Relaxed structures from a DFT study of the aqueous cleavage of the Si-O bond of SiH-O at a corner of the cage Si4O6, whose other corners bear H (a cluster model of hydrogen silsesquioxane) by HF2⁻; 3 further explicit waters

They can include metastable forms and fragments. Learned potentials proposed many of the starting structures.

The reactants' complex (2 F, 11 H, 9 O and 4 Si atoms, charge -1, singlet), relaxed in B3LYP-D4 in a continuum of water:
26
pbc="F F F"
O 0.959 -3.07 -1.224
Si 0.395 -3.499 0.279
O -1.126 -2.835 0.354
Si -1.276 -1.203 0.108
O -0.572 -0.936 -1.378
Si 0.994 -1.458 -1.61
O 1.858 -0.742 -0.395
Si 1.362 -0.953 1.175
O 1.301 -2.614 1.343
O -0.239 -0.508 1.194
F 1.621 1.984 0.994
F 1.466 2.571 -1.208
O -0.727 2.223 2.238
O -0.941 1.877 -2.143
O -2.5 2.638 0.069
H 0.42 -4.933 0.524
H -2.643 -0.716 0.197
H 1.503 -1.18 -2.944
H 2.197 -0.355 2.199
H 1.547 2.273 -0.124
H -0.921 1.278 2.35
H 0.155 2.207 1.793
H -0.044 2.144 -1.83
H -0.936 0.907 -2.068
H -1.884 2.524 0.826
H -1.972 2.374 -0.718

The products' complex (2 F, 11 H, 9 O and 4 Si atoms, charge -1, singlet), relaxed in B3LYP-D4 in a continuum of water:
26
pbc="F F F"
O 1.773 -0.989 -2.275
Si 0.185 -0.802 -1.845
O -0.068 0.827 -1.861
Si 1.016 2.052 -1.601
O 2.448 1.313 -1.233
Si 2.839 -0.297 -1.194
O 2.508 -0.942 0.244
Si 1.055 -1.597 1
O 0.05 -1.363 -0.323
O 0.51 3.032 -0.416
F -0.323 -2.24 1.881
F 1.058 -0.343 2.09
O -2.831 -1.816 0.987
O -0.596 1.906 1.687
O -2.827 0.876 0.507
H -0.73 -1.48 -2.759
H 1.181 2.858 -2.814
H 4.228 -0.482 -1.611
H 1.744 -2.868 1.288
H 0.11 2.625 0.415
H -3.641 1.242 0.884
H -3.427 -2.071 1.708
H -1.925 -1.999 1.325
H -0.042 1.14 1.924
H -2.875 -0.097 0.69
H -1.423 1.515 1.302

An intermediate (2 F, 11 H, 9 O and 4 Si atoms, charge -1, singlet), relaxed in B3LYP-D4 in a continuum of water:
26
pbc="F F F"
O -2.413 -2.504 -0.113
Si -1.16 -3.14 0.794
O 0.166 -3.014 -0.219
Si 0.574 -1.47 -0.644
O -0.797 -0.859 -1.381
Si -2.236 -0.911 -0.523
O -1.948 -0.077 0.852
Si -0.567 -0.334 1.815
O -0.899 -2.097 2.002
O 0.741 -0.609 0.742
F -0.218 1.38 1.789
F 2.827 3.013 -0.259
O 0.444 2.858 -0.334
O -0.277 1.629 -2.63
O 3.251 0.639 1.168
H -1.418 -4.525 1.176
H 1.742 -1.402 -1.514
H -3.352 -0.396 -1.307
H -0.494 -0.237 3.282
H 0.15 2.408 -1.172
H 0.154 2.282 0.413
H 1.786 2.948 -0.306
H -0.523 0.73 -2.33
H -1.083 1.992 -3.027
H 2.375 0.217 1.052
H 3.177 1.479 0.674
